Relaxed structures: AuPb on amorphous Al2O3

The learned potential PET-MAD made the oxide and the electrode by melting and quenching. DFT then relaxed the atoms toward forces of 0.1 eV/Å.

A periodic stack of oxide and electrode (Al58Au26O87Pb25), relaxed in r2SCAN:
196
Lattice="10.5 0 0 0 10.5 0 0 0 28.5701" pbc="T T T"
O 8.998 2.601 0.132
O 0.923 6.9 0.295
O 8.947 8.53 0.331
Al 1.663 3.239 0.394
O 6.532 6.904 0.363
O 9.148 6.02 0.506
Al 8.558 10.342 0.47
O 4.474 10.401 0.454
O 3.454 2.738 0.635
Al 4.796 1.539 0.727
O 1.887 9.657 1.044
O 0.267 4.176 1.096
Al 5.235 5.965 1.072
Al 7.57 7.959 1.267
O 1.04 1.702 1.388
O 3.626 6.591 1.396
O 7.096 9.59 1.509
Al 0.08 5.853 1.667
Al 9.334 2.538 1.888
O 8.713 0.84 1.972
O 5.96 1.643 2.049
O 7.979 3.666 2.442
O 5.927 5.228 2.465
Al 7.063 0.313 2.765
Al 2.124 9.713 2.76
O 1.275 6.443 2.871
O 7.538 7.234 2.879
Al 7.825 5.379 3.047
Al 2.963 6.733 3.003
Al 1.109 1.506 3.179
Al 6.585 2.835 3.197
O 9.561 5.735 3.273
O 2.81 0.739 3.375
O 10.333 2.722 3.374
O 0.535 10.256 3.475
O 2.903 8.384 3.668
O 3.507 5.413 4.005
O 6.224 9.662 4.043
O 7.36 1.521 4.144
O 5.255 3.383 4.211
Al 5.332 5.178 4.151
Al 6.772 7.974 4.275
Al 0.287 6.379 4.37
O 7.193 4.979 4.675
O 5.433 6.902 4.747
O 1.531 2.171 5.035
Al 0.183 3.301 5.005
Al 0.245 9.719 5.134
Al 2.774 0.972 5.16
O 0.615 7.941 5.169
O 0.972 4.938 5.268
Al 2.609 8.433 5.51
Al 2.762 5.143 5.625
Al 5.496 10.272 5.59
O 4.431 1.211 5.692
O 7.775 8.057 5.701
Al 7.97 1.561 5.804
O 1.907 10.045 5.802
O 9.374 0.017 5.899
Al 5.053 2.896 5.919
O 9.171 2.995 5.854
O 4.36 8.987 6.052
Al 7.884 4.257 6.168
O 3.04 6.831 6.222
O 3.876 4.08 6.371
Al 4.799 7.289 6.399
O 6.938 0.188 6.528
O 6.751 2.89 6.452
Al 8.203 9.464 6.742
O 8.465 5.52 7.13
Al 7.674 7.024 7.32
O 5.953 6.866 7.545
O 8.395 8.435 8.096
Pb 4.654 1.2 9.281
Pb 6.365 3.845 9.916
Pb 1.281 10.407 10.022
Pb 9.516 3.296 10.214
Pb 4.902 6.593 10.242
Au 7.371 1.1 10.343
Pb 8.58 9.022 10.626
Au 5.432 9.489 10.778
Au 2.742 8.17 10.907
Pb 2.168 2.89 11.01
Pb 0.196 6.623 11.036
Au 9.685 1.006 11.943
Au 8.145 5.142 12.029
Au 5.209 1.988 12.073
Au 2.71 5.598 12.194
Au 6.744 7.468 12.195
Au 3.202 0.14 12.282
Au 0.675 9.258 12.744
Au 0.19 4.148 12.895
Pb 5.163 4.583 13.14
Pb 7.914 2.68 13.489
Au 9.235 7.309 13.457
Pb 5.913 9.995 13.721
Pb 3.222 8.004 13.813
Pb 1.291 1.481 13.951
Au 2.496 3.95 14.646
Pb 8.9 9.986 14.646
Au 4.473 1.918 14.752
Au 0.888 6.152 14.778
Pb 6.944 6.434 15.199
Au 1.119 8.861 15.62
Au 4.973 8.271 16.059
Au 3.489 5.943 16.242
Pb 9.429 3.65 16.309
Au 3.117 0.181 16.39
Au 9.428 7.37 16.395
Au 5.858 0.374 16.73
Au 0.457 0.894 16.708
Au 6.44 4.17 16.963
Pb 3.784 3.136 17.339
Au 8.449 0.141 17.633
Pb 1.063 5.815 17.721
Au 7.219 8.266 17.768
Au 2.71 8.372 17.949
Pb 8.285 5.703 18.542
Pb 4.974 6.487 18.688
Pb 10.477 8.989 18.799
Pb 6.774 2.126 18.878
Pb 9.995 2.101 19.141
Pb 2.419 0.688 19.176
Pb 5.175 9.647 19.298
O 2.439 6.133 21.182
O 10.066 7.601 21.217
O 6.022 1.859 21.4
O 8.189 4.532 21.566
O 5.237 4.567 21.555
Al 1.044 6.909 21.843
O 7.099 7.142 21.82
Al 6.765 5.442 21.896
Al 3.797 5.53 22.035
Al 8.677 8.061 22.141
O 7.649 9.521 22.139
Al 6.808 0.557 22.267
Al 5.966 3.098 22.659
Al 9.46 4.486 22.671
Al 6.011 8.373 22.673
O 0.406 5.426 22.824
O 4.459 7.113 22.845
O 5.343 10.069 22.95
O 1.6 7.954 23.207
O 7.395 1.767 23.441
O 3.103 4.564 23.46
O 6.454 4.847 23.64
O 4.858 2.387 23.929
O 9.263 7.73 23.851
O 9.395 3.646 24.109
Al 3.111 7.408 24.112
Al 4.559 0.537 24.154
Al 1.488 5 24.184
O 6.616 7.86 24.26
Al 3.192 2.993 24.53
O 2.889 1.049 24.551
Al 8.409 2.388 24.7
Al 5.998 6.226 24.656
Al 0.377 7.809 24.707
O 1.507 3.421 24.956
O 1.674 6.511 25.093
O 3.44 8.955 25.087
Al 8.146 7.815 25.303
O 0.583 9.577 25.27
O 4.402 6.57 25.355
Al 2.213 10.212 25.498
O 9.729 1.563 25.624
O 5.462 0.586 25.69
O 8.161 9.597 25.796
Al 5.514 2.338 25.955
O 7.23 2.679 25.983
O 7.199 6.336 26.031
O 4.043 3.315 26.09
Al 0.314 2.956 26.179
Al 9.724 10.372 26.172
O 9.755 7.532 26.302
Al 4.411 8.017 26.328
Al 6.649 10.124 26.625
O 10.119 4.388 26.805
O 5.814 8.69 26.956
O 2.304 10.412 27.234
O 1.222 2.248 27.54
Al 6.723 5.746 27.579
O 3.288 7.85 27.691
O 7.435 0.64 27.847
Al 7.429 2.509 27.81
Al 4.03 3.773 27.81
O 10.063 0.007 27.917
O 5.556 2.451 27.884
O 7.53 4.317 28.01
Al 9.909 7.327 28.034
O 2.494 4.714 28.127
O 5.048 5.205 28.053
Al 9.313 4.348 28.308
Al 3.195 9.477 28.444
Al 1.114 0.646 28.456
Al 2.546 6.429 28.453

A periodic stack of oxide and electrode (Al58Au26O87Pb25), relaxed in r2SCAN:
196
Lattice="10.5 0 0 0 10.5 0 0 0 28.2898" pbc="T T T"
O 9.992 1.274 0.182
O 2.691 2.364 0.336
O 7.315 2.884 0.389
O 7.094 7.994 0.57
O 2.412 10.388 0.616
Al 2.42 8.479 0.763
Al 8.383 1.565 0.947
Al 0.516 10.441 0.935
O 4.339 8.543 1.015
O 5.338 4.134 1.137
O 0.557 3.686 1.159
Al 7.172 4.607 1.173
Al 1.679 5.189 1.369
O 2.491 6.881 1.611
Al 2.596 1.368 1.734
O 0.817 8.803 1.728
O 0.127 5.873 2.052
O 6.87 6.071 2.349
Al 7.442 7.722 2.315
Al 9.96 4.256 2.404
O 1.036 0.977 2.459
O 8.231 4.135 2.502
O 8.729 1.164 2.581
Al 4.378 3.835 2.575
O 2.877 4.747 2.747
Al 0.24 7.483 2.738
Al 4.727 8.718 2.716
O 3.88 2.082 2.841
O 9.02 7.854 3.129
O 6.432 8.99 3.099
Al 2.9 6.453 3.253
Al 10.163 1.477 3.488
O 4.365 7.277 3.709
O 3.874 9.957 3.655
O 10.314 3.248 3.834
Al 7.306 5.073 3.904
O 5.412 4.294 3.951
O 1.459 7.075 4.028
Al 4.433 1.077 4.163
O 9.2 5.649 4.619
O 6.15 0.986 4.655
Al 6.672 9.762 4.746
O 7.001 6.699 4.875
Al 8.712 7.369 4.922
O 10.103 0.701 5.066
O 7.694 3.712 5.13
Al 9.469 4.035 5.212
Al 5.353 7.148 5.265
O 8.136 9.144 5.397
O 2.984 3.571 5.527
Al 4.582 4.353 5.543
Al 3.615 9.508 5.511
O 5.32 8.91 5.637
O 3.619 0.787 5.76
Al 6.829 2.321 5.798
Al 1.316 7.198 5.831
O 10.209 7.978 5.788
Al 9.752 9.677 5.999
O 2.477 8.458 6.128
O 4.595 5.928 6.16
O 5.249 2.908 6.43
O 10.396 3.22 6.504
O 1.299 5.629 6.525
Al 9.726 1.55 6.722
Al 3.552 2.285 6.703
Al 1.585 3.957 6.715
O 7.999 1.619 6.795
O 10.149 0.028 7.461
O 2.353 2.792 7.818
Pb 8.527 8.496 9.112
Pb 4.653 6.731 9.505
Pb 1.878 8.171 9.639
Pb 1.165 0.817 9.914
Pb 7.919 1.002 9.959
Pb 9.916 3.625 10.287
Au 10.156 6.514 10.296
Pb 7.369 5.567 10.357
Au 6.123 9.048 10.547
Pb 4.234 2.377 10.725
Pb 2.119 5.425 11.379
Au 3.671 10.13 11.363
Au 9.847 9.813 11.469
Au 7.072 3.062 11.809
Au 4.941 4.94 11.985
Au 1.521 2.715 12.121
Au 8.212 7.685 12.103
Au 1.838 8.332 12.482
Pb 4.702 7.685 12.791
Pb 6.129 0.471 12.881
Au 9.399 4.279 13.1
Pb 9.37 1.439 13.301
Au 3.916 2.991 13.682
Au 7.112 5.756 13.684
Pb 2.502 0.454 13.859
Au 0.821 6.183 13.881
Au 9.971 8.75 14.05
Pb 7.268 8.69 14.856
Pb 3.538 5.621 15.037
Pb 6.452 3.284 15.11
Pb 1.07 3.482 15.105
Au 1.952 8.458 15.358
Au 4.91 0.697 15.575
Au 0.201 0.485 15.737
Pb 9.172 5.871 15.877
Au 6.181 6.206 16.417
Au 3.984 3.038 16.74
Pb 4.399 8.638 16.768
Au 10.011 8.358 16.878
Au 8.437 0.179 17.375
Au 1.931 6.776 17.505
Au 7.659 4.164 17.666
Au 10.087 2.328 17.864
Au 1.709 4.089 17.956
Au 3.9 0.671 18.335
Pb 6.433 1.82 18.43
Pb 7.481 8.236 18.44
Pb 1.183 0.004 18.525
Pb 4.337 5.324 18.491
Pb 9.827 4.811 19.296
Pb 0.172 7.783 19.621
Al 3.826 0.637 20.778
O 4.762 2.169 21.314
O 8.039 8.905 21.273
O 7.718 1.402 21.412
O 2.43 10.494 21.528
O 2.244 3.025 21.609
O 10.15 1.181 21.718
O 9.924 4.012 21.725
O 5.16 10.304 21.803
Al 8.83 10.354 21.913
Al 9.037 2.523 21.974
Al 6.099 1.311 22.091
Al 3.819 3.342 22.186
O 4.336 5.043 22.198
Al 7.568 7.637 22.334
Al 0.975 0.212 22.36
Al 1.036 3.878 22.441
O 5.733 7.623 22.375
O 7.429 5.76 22.642
O 10.319 9.369 22.647
Al 5.653 5.928 22.831
Al 4.887 9.053 22.975
O 1.802 5.242 23.286
O 8.461 3.024 23.61
O 8.394 0.13 23.657
O 6.192 1.892 23.717
Al 8.408 4.799 23.846
O 8.183 7.965 23.946
O 3.962 3.365 24.024
Al 3.443 5.104 24.048
O 3.444 9.099 24.035
O 1.273 0.523 24.125
O 0.727 3.196 24.11
Al 9.482 9.212 24.249
O 5.06 5.885 24.513
O 5.819 9.403 24.458
Al 7.892 1.575 24.609
O 9.813 5.502 24.653
Al 1.944 9.568 24.846
Al 0.916 4.804 24.918
Al 0.598 1.826 25.149
Al 5.189 2.486 25.086
O 0.501 8.604 25.148
Al 7.148 8.594 25.254
O 7.57 4.915 25.458
Al 4.397 9.897 25.494
O 2.499 5.494 25.558
O 4.215 1.163 25.714
O 9.478 1.358 25.699
O 6.778 1.591 26.026
O 8.526 9.41 25.968
Al 5.929 5.538 26.056
Al 9.158 5.162 26.404
O 6.794 7.259 26.391
O 2.787 9.886 26.365
O 5.318 3.825 26.481
O 1.627 1.986 26.55
O 0.145 4.2 26.627
Al 0.38 8.101 26.836
O 5.489 9.459 26.927
O 9.621 6.887 27.03
Al 9.222 0.205 27.084
Al 2.937 6.118 27.126
Al 3.072 1.078 27.242
Al 6.261 0.521 27.315
O 4.663 6.51 27.282
O 1.958 7.595 27.502
Al 8.02 7.105 27.671
O 10.46 9.54 27.715
Al 1.274 3.29 27.816
Al 5.449 7.998 27.949
O 7.9 5.384 28.015
O 4.965 1.376 28.146
Al 5.609 3.013 28.054
O 2.315 4.836 28.089
O 7.742 0.254 28.188

A periodic stack of oxide and electrode (Al58Au26O87Pb25), relaxed in r2SCAN:
196
Lattice="10.5 0 0 0 10.5 0 0 0 28.627" pbc="T T T"
O 0.517 0.714 0.308
O 6.312 0.85 0.332
O 8.543 2.557 0.419
O 6.071 8.236 0.418
Al 6.971 9.703 0.618
Al 6.822 6.691 0.679
Al 9.749 8.032 0.74
Al 10.05 1.911 1.033
Al 3.764 6.836 1.289
Al 2.639 2.313 1.44
O 5.342 5.869 1.432
Al 2.211 9.596 1.445
O 8.381 7.205 1.602
Al 7.396 1.704 1.714
O 0.746 8.457 1.737
O 0.932 2.722 2.012
O 3.581 3.647 2.082
O 2.689 0.688 2.23
O 3.503 8.46 2.199
O 6.378 2.985 2.277
O 2.49 6.048 2.334
O 7.256 10.376 2.291
Al 5.302 4.299 2.426
O 9.168 1.579 2.57
Al 1.306 7.216 2.986
Al 8.55 6.779 3.277
O 10.3 6.378 3.448
Al 10.491 2.18 3.516
Al 2.851 4.564 3.452
O 7.54 5.459 3.765
O 4.533 5.024 3.915
Al 7.147 9.727 3.888
Al 2.652 1.055 3.979
Al 3.864 8.581 4.031
O 8.374 8.379 4.115
O 5.736 8.702 4.226
O 1.975 8.196 4.307
O 0.916 0.898 4.409
O 2.97 2.745 4.422
O 10.093 3.516 4.533
O 1.769 5.257 4.717
O 3.658 10.3 4.656
Al 10.482 5.243 4.875
O 7.143 0.512 5.192
Al 7.584 5.166 5.487
Al 4.654 5.656 5.53
O 4.12 7.362 5.452
O 5.678 3.216 5.608
O 9.099 6.234 5.735
Al 8.891 8.025 5.783
Al 3.998 2.953 5.904
Al 5.777 7.986 5.928
Al 0.493 0.182 6.042
Al 1.523 8.26 6.038
O 10.331 8.99 6.007
Al 6.968 2.206 6.134
O 6.242 6.176 6.118
O 8.137 3.589 6.23
Al 9.86 3.112 6.327
O 3.586 4.615 6.534
Al 3.702 10.443 6.465
Al 1.942 5.273 6.573
O 7.438 8.606 6.603
O 10.079 1.461 6.696
O 0.413 4.44 6.704
O 2.025 9.876 6.652
Al 6.769 10.249 6.827
O 3.692 1.586 6.88
O 5.138 9.484 6.866
O 1.659 6.89 7.004
O 6.932 1.257 7.615
Pb 2.128 2.643 9.333
Pb 9.079 4.465 9.714
Pb 4.227 6.324 9.824
Pb 9.772 0.765 9.964
Pb 8.047 7.624 10.004
Pb 1.991 8.789 9.987
Pb 5.643 0.987 10.101
Au 4.368 3.344 10.949
Au 1.978 5.024 10.87
Au 6.588 5.085 11.167
Au 10.351 6.711 11.187
Au 2.1 0.764 11.476
Au 7.912 2.436 11.469
Au 0.263 2.992 11.834
Au 4.125 9.438 11.792
Au 7.736 10.137 11.759
Au 6.166 7.639 12.165
Au 0.038 9.389 12.284
Au 2.068 7.394 12.681
Au 4.181 5.555 12.785
Pb 8.649 4.777 13.209
Au 2.963 2.696 13.3
Pb 5.964 2.658 13.569
Au 5.952 10.215 13.828
Pb 8.458 8.089 13.897
Pb 9.817 1.128 14.009
Pb 1.331 4.807 14.055
Au 4.364 8.001 14.376
Pb 2.882 0.19 14.734
Pb 5.697 5.688 15.352
Pb 1.939 7.6 15.745
Au 7.768 10.427 15.855
Au 7.729 2.746 16.023
Au 3.227 3.218 16.053
Au 5.236 1.323 16.191
Au 0.641 9.968 16.693
Pb 8.938 5.306 16.772
Au 1.297 5.076 16.925
Au 7.636 7.851 16.969
Pb 10.491 2.314 17.231
Pb 4.981 8.875 17.168
Au 5.433 3.718 17.707
Au 3.791 6.321 17.868
Pb 2.84 0.849 18.036
Au 10.159 7.627 18.238
Pb 8.882 10.124 18.459
Pb 7.894 3.165 18.896
Pb 2.958 3.968 19.094
Pb 6.448 6.138 19.08
Pb 2.247 8.229 19.213
Pb 10.484 5.15 19.565
Al 8.639 0.002 21.361
O 10.343 9.654 21.481
O 9.611 1.46 21.7
O 7.252 1.114 21.815
Al 8.289 2.678 21.803
O 6.801 6.6 21.839
O 2.99 7.43 21.791
O 2.525 0.121 21.858
O 4.713 1.989 21.95
O 6.989 3.941 21.982
O 5.185 9.421 22.03
O 1.435 2.423 22.078
O 3.827 4.58 22.05
Al 0.678 0.63 22.156
O 9.579 6.619 22.189
Al 3.345 9.068 22.291
O 8.052 9.071 22.329
Al 3.025 1.772 22.393
Al 5.278 3.695 22.378
O 9.37 4 22.409
Al 8.102 5.49 22.418
Al 6.497 8.183 22.446
Al 9.727 8.329 22.431
Al 5.725 0.601 22.474
Al 2.917 5.919 22.72
Al 0.546 3.714 22.925
O 1.228 5.359 23.189
O 0.717 0.297 23.909
Al 10.285 6.329 23.984
O 0.139 8.108 23.975
O 3.071 8.867 24.013
O 5.533 0.642 24.218
O 3.057 1.907 24.158
O 5.395 3.545 24.153
O 8.348 5.942 24.188
O 6.069 7.975 24.185
O 3.788 6.144 24.341
O 0.512 3.107 24.593
Al 4.308 7.815 24.76
Al 1.286 9.228 24.947
Al 1.5 1.514 24.978
Al 4.611 2.134 25.007
Al 4.774 4.865 25.201
Al 7.152 6.84 25.155
O 0.105 5.829 25.751
Al 5.707 10.231 25.78
O 2.123 0.062 25.931
O 5.916 5.921 25.901
O 3.874 3.597 26.057
Al 0.31 3.953 26.16
O 1.976 7.861 26.183
O 4.609 8.814 26.24
O 8.348 7.465 26.344
O 7.301 10.005 26.32
O 4.927 1.165 26.503
O 10.382 9.684 26.498
O 1.252 2.266 26.73
Al 8.722 9.194 26.792
O 9.224 4.161 26.936
Al 9.164 6.025 27.083
Al 2.672 3.258 27.232
Al 1.433 6.484 27.188
O 1.649 4.691 27.31
Al 3.204 8.545 27.281
Al 1.126 0.178 27.39
O 6.205 3.353 27.753
Al 5.291 1.946 28.021
Al 7.819 3.813 27.998
O 10.404 6.874 28.155
O 7.781 5.6 28.294
O 3.042 7.04 28.302
O 2.477 9.723 28.356
O 3.468 2.309 28.502
O 8.664 9.249 28.622

A periodic stack of oxide and electrode (Al58Au26O87Pb25), relaxed in r2SCAN:
196
Lattice="10.5 0 0 0 10.5 0 0 0 28.0657" pbc="T T T"
O 9.14 5.771 0.003
O 8.475 0.3 0.236
O 8.271 2.916 0.411
Al 5.125 5.079 0.494
Al 7.879 6.969 0.633
O 5.546 3.308 0.721
O 6.111 6.475 0.746
O 3.402 5.244 0.975
O 4.814 0.643 1.083
O 3.972 8.445 1.079
Al 2.324 7.546 1.239
O 0.874 6.324 1.306
Al 3.151 10.114 1.28
Al 0.979 2.043 1.379
O 7.226 8.485 1.618
Al 7.121 3.122 1.674
Al 8.739 0.625 1.905
O 1.809 3.461 1.874
Al 5.522 7.98 1.922
O 2.386 1.084 1.97
O 1.692 9.096 1.993
O 8.617 6.619 2.298
O 10.09 1.704 2.42
O 7.208 1.428 2.473
Al 2.351 5.059 2.504
O 9.453 9.672 2.577
Al 5.599 0.694 2.677
Al 10.287 6.217 2.725
O 6.912 4.402 2.79
O 2.782 6.798 2.863
Al 8.421 8.312 2.946
Al 2.961 2.444 3.105
O 5.446 9.506 3.103
O 5.395 6.941 3.449
O 3.523 4.124 3.543
Al 0.636 9.158 3.471
O 4.542 1.689 3.68
O 0.793 5.122 3.661
O 10.135 7.659 3.842
Al 6.639 5.702 3.896
Al 0.055 1.593 4.117
O 1.717 2.11 4.342
Al 3.558 7.278 4.371
O 7.692 8.364 4.601
Al 6.048 9.103 4.737
O 0.212 10.422 4.66
O 2.046 8.492 4.856
O 9.22 2.167 5.089
O 8.075 5.806 5.083
Al 4.101 4.496 5.179
O 6.269 0.294 5.3
O 5.753 5.038 5.349
Al 1.234 5.174 5.382
O 2.96 5.86 5.428
Al 9.134 7.276 5.436
O 4.531 8.458 5.448
Al 4.928 1.653 5.489
Al 7.678 1.374 5.821
O 6.483 2.659 5.883
O 3.773 3.018 6.042
Al 7.299 4.321 6.049
O 3.447 0.638 6.055
Al 2.179 2.103 6.095
O 0.231 6.407 6.089
Al 3.168 9.423 6.095
O 1.069 3.685 6.279
Al 1.054 7.933 6.404
O 9.93 8.658 6.438
Al 10.097 10.43 6.393
Al 10.021 2.833 6.737
O 0.678 1.321 6.847
O 8.595 0.529 6.982
O 8.631 3.828 7.013
O 2.171 8.807 7.381
Pb 7.257 6.173 9.174
Pb 6.154 9.794 9.376
Pb 10.351 3.453 9.627
Pb 0.57 6.637 9.583
Pb 4.597 2.082 9.716
Pb 3.19 4.864 9.717
Pb 2.916 9.766 9.946
Pb 9.024 8.929 10.015
Au 4.764 7.451 10.05
Pb 7.504 2.812 10.887
Au 1.984 2.582 11.301
Au 5.578 4.957 11.269
Au 9.188 5.5 11.286
Au 10.013 1.251 11.639
Au 2.425 7.209 11.637
Au 0.711 9.34 11.925
Au 7.307 7.293 12.032
Au 5.566 9.37 12.18
Au 3.894 0.965 12.31
Au 8.327 9.813 12.714
Au 3.274 4.739 12.803
Pb 0.117 3.796 13.188
Au 7.437 4.676 13.338
Pb 10.288 7.107 13.685
Au 2.926 9.133 13.673
Au 8.213 1.885 13.828
Pb 4.855 6.95 14.046
Au 2.455 2.39 14.237
Pb 0.519 0.195 14.758
Pb 5.953 0.323 14.754
Pb 5.231 3.484 14.912
Au 7.809 6.548 15.333
Au 2.581 5.094 15.507
Au 8.664 9.254 15.472
Au 8.801 3.88 15.704
Au 0.057 5.9 16.401
Au 3.615 1.335 16.538
Pb 3.358 9.045 16.482
Au 6.208 8.493 16.566
Au 8.123 1.378 16.677
Pb 0.802 3.03 16.8
Au 5.361 5.731 16.757
Au 0.354 8.434 17.343
Pb 3.784 3.686 18.103
Pb 7.068 3.744 18.073
Pb 2.47 6.599 18.063
Pb 1.439 0.312 18.331
Pb 5.733 0.562 18.305
Pb 8.501 6.582 18.298
Pb 8.569 9.702 18.552
Pb 5.565 7.578 19.159
O 9.822 6.062 20.478
O 0.381 0.636 21.038
O 3.258 0.433 21.33
Al 0.047 7.353 21.409
O 1.574 8.34 21.486
Al 1.685 10.154 21.549
O 8.157 1.849 21.595
Al 9.356 4.825 21.599
O 10.496 3.451 21.815
Al 9.84 1.711 21.855
O 7.647 4.528 21.864
O 5.269 2.982 21.981
Al 3.868 1.845 22.083
O 9.385 8.311 22.229
Al 7.017 2.917 22.274
O 2.901 3.344 22.417
O 1.149 6.03 22.363
O 6.601 7.375 22.359
Al 1.407 4.218 22.594
O 3.747 5.954 22.822
Al 2.456 7.283 22.763
O 3.913 8.395 22.947
Al 4.44 4.304 22.986
Al 7.875 8.518 23.037
Al 7.531 5.955 23.147
O 9.306 5.633 23.245
Al 5.106 7.08 23.338
O 1.812 10.332 23.367
O 9.808 1.192 23.637
O 5.976 5.224 23.63
Al 3.539 9.95 23.647
O 7.352 10.028 23.604
O 4.352 1.022 23.668
O 6.939 2.275 24.042
Al 8.114 0.915 24.216
Al 0.255 6.117 24.224
O 1.05 4.461 24.295
O 7.831 7.376 24.444
O 1.527 7.463 24.422
Al 0.716 0.584 24.493
O 4.568 3.637 24.697
Al 5.302 2.045 24.758
O 5.226 6.984 25.178
O 3.472 9.354 25.343
O 1.376 1.987 25.411
Al 5.427 5.155 25.434
Al 0.639 3.587 25.737
O 10.087 6.02 25.86
Al 6.837 7.476 25.894
Al 1.885 8.528 25.858
O 0.932 10.063 25.933
O 8.38 0.683 25.973
O 9.427 3.352 26.173
O 7.062 5.449 26.192
O 5.132 1.27 26.38
Al 8.725 4.988 26.54
O 6.112 9.261 26.537
Al 4.536 10.021 26.57
Al 1.772 1.029 26.894
O 4.458 4.868 26.91
O 1.308 4.597 27.082
Al 7.77 9.795 27.055
O 8.068 8.014 27.176
Al 9.034 1.85 27.31
O 1.681 7.546 27.371
Al 0.403 6.174 27.542
O 3.016 2.494 27.567
Al 2.91 4.262 27.618
O 3.006 10.386 27.561
O 0.37 1.61 27.858
Al 4.659 1.974 27.98

A periodic stack of oxide and electrode (Al58Au26O87Pb25), relaxed in r2SCAN:
196
Lattice="10.5 0 0 0 10.5 0 0 0 27.5206" pbc="T T T"
O 7.455 8.379 0.074
Al 9.797 3.305 0.345
O 1.847 5.899 0.448
O 6.842 5.648 0.645
Al 0.192 6.328 0.614
O 1.08 3.187 0.976
O 4.182 1.704 1.115
O 8.993 1.868 1.132
O 4.041 4.592 1.141
O 6.44 3.172 1.303
O 9.762 4.914 1.251
O 2.397 9.573 1.298
O 6.59 0.189 1.383
Al 4.807 10.385 1.422
Al 9.876 0.336 1.494
Al 7.324 1.726 1.707
Al 7.162 8.985 1.742
O 0.203 7.672 1.833
Al 4.779 3.157 1.935
Al 2.736 5.53 1.895
O 5.385 8.616 1.933
O 0.787 1.015 2.215
O 8.881 9.584 2.299
Al 6.88 5.875 2.408
Al 1.741 8.336 2.367
O 2.997 7.156 2.622
O 7.69 7.443 2.622
Al 1.254 2.853 2.719
Al 2.337 0.344 2.832
Al 9.472 4.684 2.991
O 4.108 0.037 3.104
Al 9.348 7.877 3.088
O 2.026 4.607 3.241
O 7.757 4.566 3.219
Al 4.63 7.626 3.205
O 5.384 6.031 3.312
O 7.368 1.834 3.421
O 2.464 1.957 3.64
O 10.243 3.236 3.611
O 5.2 3.392 3.625
O 9.806 6.185 3.697
O 1.499 9.471 3.725
Al 6.998 3.382 4.338
Al 4.76 4.754 4.737
O 4.675 8.511 4.731
Al 4.789 10.287 4.749
O 9.603 0.568 4.832
O 9.778 8.305 4.8
Al 7.84 0.922 4.852
Al 0.268 9.721 5.05
Al 2.213 5.114 5.064
O 6.405 0.119 5.245
Al 9.998 2.321 5.159
O 3.672 6.139 5.219
Al 2.661 2.154 5.391
Al 9.928 6.586 5.416
O 8.27 2.601 5.525
O 3.336 3.768 5.53
O 6.29 4.482 5.585
O 3.518 0.597 5.781
O 0.907 5.837 5.867
O 1.014 2.406 5.959
Al 4.402 7.478 6.19
O 8.6 6.108 6.374
O 1.049 9.876 6.547
Al 6.991 5.609 6.782
O 5.811 6.849 6.929
Al 2.703 10.035 7.059
O 3.4 8.453 7.196
Pb 7.42 1.421 8.605
Pb 1.157 2.925 8.702
Pb 9.699 5.398 8.706
Pb 4.503 3.075 8.92
Au 7.143 4.404 9.011
Pb 10.432 10.14 8.99
Pb 1.786 7.405 9.083
Au 2.754 0.687 9.222
Pb 6.631 7.289 9.758
Au 9.37 2.538 10.294
Au 2.5 4.934 10.321
Au 5.319 0.6 10.408
Au 5.124 5.059 11.102
Au 2.799 9.234 11.13
Pb 9.609 7.625 11.31
Au 0.878 0.788 11.447
Au 3.228 2.526 11.556
Pb 6.848 2.7 11.678
Au 10.476 4.743 11.654
Au 4.991 7.783 12.13
Pb 7.327 9.661 12.396
Pb 2.269 6.782 12.566
Pb 7.27 5.981 12.726
Au 4.472 0.032 12.973
Pb 9.805 2.262 13.392
Au 1.857 3.796 13.667
Pb 4.663 3.502 14.149
Pb 2.1 0.896 14.242
Au 7.115 1.649 14.344
Pb 10.127 5.804 14.382
Pb 10.151 9.215 14.457
Pb 4.906 7.696 15.104
Au 7.183 9.443 15.418
Au 6.752 5.422 15.515
Au 2.538 5.837 15.482
Au 4.782 0.811 15.597
Au 8.76 3.612 15.98
Au 9.012 0.833 16.239
Au 1.079 3.701 16.529
Au 2.95 9.49 16.55
Au 8.581 7.376 16.564
Au 0.939 7.632 16.888
Au 1.058 0.98 17.063
Au 4.519 4.487 17.061
Pb 6.471 2.352 17.39
Pb 5.616 9.65 17.873
Pb 9.683 5.284 18.159
Pb 3.298 2.275 18.265
Pb 6.45 6.347 18.262
Pb 3.37 7.104 18.296
Pb 9.762 9.393 18.336
O 2.268 3.738 20.329
O 3.585 8.536 20.532
Al 8.441 4.353 20.917
O 6.805 4.972 20.89
O 6.583 10.108 20.98
Al 2.246 5.269 21.123
O 9.163 8.262 21.053
O 7.997 2.546 21.175
O 1.347 6.831 21.211
Al 5.021 9.185 21.24
O 10.263 3.542 21.349
O 6.054 7.665 21.314
Al 1.365 2.679 21.353
Al 7.566 8.654 21.5
O 0.38 1.147 21.56
Al 5.64 5.959 21.646
Al 6.917 1.221 21.745
O 3.83 5.783 21.795
Al 10.184 7.173 21.914
Al 2.648 7.975 21.874
O 9.297 5.627 22.048
Al 9.41 1.984 22.137
O 5.507 1.812 22.467
O 1.623 9.251 22.515
O 2.464 1.847 22.622
O 8.375 0.591 22.707
O 4.391 9.735 22.745
Al 1.366 0.431 22.829
O 1.647 4.722 22.832
Al 10.355 4.535 23.041
Al 4.073 2.136 23.341
O 7.501 8.556 23.269
O 5.961 5.896 23.448
O 9.888 2.879 23.635
Al 3.148 5.375 23.606
O 2.801 7.325 23.612
O 4.279 3.87 23.739
O 10.497 7.459 23.722
Al 6.486 7.439 24.16
Al 1.341 8.591 24.19
Al 8.226 10.028 24.168
Al 4.973 10.068 24.323
O 7.315 3.243 24.436
Al 5.896 4.337 24.361
O 0.692 10.449 24.426
O 6.6 0.095 24.685
O 9.694 5.135 24.68
O 4.146 1.099 24.846
O 5.107 8.323 24.848
Al 9.115 3.479 25.127
Al 9.324 6.88 25.052
O 9.031 8.857 25.223
Al 7.115 1.655 25.287
O 8.788 1.059 25.356
O 3.162 5.679 25.356
O 7.453 6.761 25.474
Al 3.662 7.415 25.477
O 2.323 8.633 25.799
Al 10.492 0.752 25.906
O 5.615 4.634 26.091
O 0.103 2.692 26.251
O 3.325 3.165 26.537
O 6.107 2.145 26.588
O 1.727 0.853 26.703
Al 4.408 1.626 26.676
O 8.42 3.722 26.776
Al 3.955 4.984 26.81
O 9.906 7.12 26.783
O 4.653 6.863 26.93
Al 9.063 8.714 26.937
Al 1.764 2.591 27.004
Al 6.457 6.947 27.02
Al 2.592 9.868 27.079
O 4.302 10.302 27.136
Al 6.749 3.964 27.284
O 10.018 10.143 27.367
